Relaxed crystal structures

GaTeCl (Pnnm), relaxed in PBE:
{"group": "Pnnm", "cell": {"a": 5.968, "b": 15.998, "c": 4.163}, "sites": [["Ga", "4g", 0.0385, 0.1915, 0], ["Te", "4g", 0.2635, 0.3354, 0], ["Cl", "4g", 0.2714, 0.0847, 0]]}

Hg3TeCl4 (P3), relaxed in PBE:
{"group": "P3", "cell": {"a": 7.665, "c": 6.709}, "sites": [["Te", "1a", 0, 0, 0.5], ["Hg", "3d", 0.3385, 0.0786, 0.3013], ["Cl", "3d", 0.5524, 0.9949, 0.1043], ["Cl", "1c", "2/3", "1/3", 0.5447]]}

Hg3TeCl4 (R3), relaxed in PBE:
{"group": "R3", "cell": {"a": 7.759, "c": 16.581}, "sites": [["Te", "3a", 0, 0, 0.2], ["Hg", "9b", 0.3331, 0.0815, 0.1183], ["Cl", "9b", 0.5472, 1.0022, 0.0379], ["Cl", "3a", 0, 0, 0.8834]]}

Pb7Te2Cl10 (Pm), relaxed in PBE:
{"group": "Pm", "cell": {"a": 12.317, "b": 4.321, "c": 13.144, "beta": 120}, "sites": [["Pb", "1a", 0, 0, 0], ["Pb", "1a", 0.1859, 0, 0.7915], ["Pb", "1a", 0.342, 0, 0.4425], ["Pb", "1a", 0.6349, 0, 0.9781], ["Pb", "1b", 0.9436, 0.5, 0.4285], ["Pb", "1b", 0.7067, 0.5, 0.6106], ["Pb", "1b", 0.47, 0.5, 0.1849], ["Te", "1a", 0.5727, 0, 0.4156], ["Cl", "1a", 0.6806, 0, 0.2072], ["Cl", "1a", 0.9249, 0, 0.5833], ["Cl", "1b", 0.4864, 0.5, 0.6226], ["Te", "1b", 0.4394, 0.5, 0.9254], ["Cl", "1b", 0.1776, 0.5, 0.6246], ["Cl", "1a", 0.2915, 0, 0.066], ["Cl", "1a", 0.0366, 0, 0.3562], ["Cl", "1a", 0.7674, 0, 0.8051], ["Cl", "1b", 0.8972, 0.5, 0.0662], ["Cl", "1b", 0.0506, 0.5, 0.8534], ["Cl", "1b", 0.2576, 0.5, 0.2737]]}

Tl4GaCl5 (I4), relaxed in PBE:
{"group": "I4", "cell": {"a": 10.192, "c": 6.532}, "sites": [["Ga", "2a", 0, 0, 0.06], ["Tl", "8c", 0.1994, 0.3989, 0.0693], ["Cl", "8c", 0.2924, 0.0972, 0.0666], ["Cl", "2a", 0, 0, 0.654]]}

Tl3GaCl6 (P21/c), relaxed in PBE:
{"group": "P2_1/n", "cell": {"a": 7.209, "b": 8.053, "c": 10.685, "beta": 91.75}, "sites": [["Ga", "2a", 0, 0, 0], ["Tl", "2d", 0, 0, 0.5], ["Tl", "4e", 0.5229, 0.937, 0.2351], ["Cl", "4e", 0.0959, 0.0538, 0.2143], ["Cl", "4e", 0.721, 0.1605, 0.0278], ["Cl", "4e", 0.1594, 0.2478, 0.935]]}

Tl4GaCl5 (R-3m), relaxed in PBE:
{"group": "R-3m", "cell": {"a": 4.554, "c": 55.848}, "sites": [["Tl", "6c", 0, 0, 0.201], ["Tl", "6c", 0, 0, 0.397], ["Ga", "3a", 0, 0, 0], ["Cl", "3b", 0, 0, 0.5], ["Cl", "6c", 0, 0, 0.098], ["Cl", "6c", 0, 0, 0.304]]}

Tl7Ga2Cl11 (P1), relaxed in PBE:
{"group": "P1", "cell": {"a": 8.201, "b": 7.953, "c": 11.912, "alpha": 82.75, "beta": 83.6, "gamma": 100.13}, "sites": [["Ga", "1a", 0.149, 0.02, 0.03], ["Ga", "1a", 0.8587, 0.9832, 0.9972], ["Cl", "1a", 0.2813, 0.2972, 0.013], ["Cl", "1a", 0.7409, 0.7145, 0.9716], ["Cl", "1a", 0.2996, 0.8948, 0.902], ["Cl", "1a", 0.6904, 0.0615, 0.1359], ["Cl", "1a", 0.1879, 0.8976, 0.2054], ["Cl", "1a", 0.8343, 0.1547, 0.8306], ["Cl", "1a", 0.6274, 0.5725, 0.3637], ["Cl", "1a", 0.0838, 0.2844, 0.435], ["Cl", "1a", 0.5107, 0.0358, 0.4982], ["Cl", "1a", 0.9511, 0.7372, 0.6177], ["Cl", "1a", 0.3681, 0.493, 0.6785], ["Tl", "1a", 0.4164, 0.2654, 0.2716], ["Tl", "1a", 0.8393, 0.9344, 0.3695], ["Tl", "1a", 0.286, 0.6623, 0.4522], ["Tl", "1a", 0.7368, 0.3811, 0.5595], ["Tl", "1a", 0.1933, 0.1092, 0.6459], ["Tl", "1a", 0.6153, 0.8132, 0.7286], ["Tl", "1a", 0.0701, 0.541, 0.8473]]}

Tl3GaCl5 (P-3), relaxed in PBE:
{"group": "P-3", "cell": {"a": 9.26, "c": 8.298}, "sites": [["Ga", "2c", 0, 0, 0.1464], ["Cl", "6g", 0.2239, 0.0054, 0.2618], ["Tl", "6g", 0.5504, 0.9615, 0.2541], ["Cl", "2d", "1/3", "2/3", 0.0263], ["Cl", "2d", "1/3", "2/3", 0.4818]]}

Tl3GaCl5 (P321), relaxed in PBE:
{"group": "P321", "cell": {"a": 9.257, "c": 7.978}, "sites": [["Ga", "2c", 0, 0, 0.1517], ["Cl", "6g", 0.2537, 0.1679, 0.2637], ["Tl", "3e", 0.5208, 0, 0], ["Tl", "3f", 0.4563, 0, 0.5], ["Cl", "2d", "1/3", "2/3", 0.2474], ["Cl", "2d", "1/3", "2/3", 0.7433]]}

Tl2TeCl6 (P21/c), relaxed in PBE:
{"group": "P2_1/n", "cell": {"a": 7.285, "b": 8.166, "c": 10.271, "beta": 91.82}, "sites": [["Te", "2a", 0, 0, 0], ["Tl", "4e", 0.5241, 0.9131, 0.2524], ["Cl", "4e", 0.0857, 0.0254, 0.2442], ["Cl", "4e", 0.7067, 0.1682, 0.038], ["Cl", "4e", 0.173, 0.2688, 0.9558]]}
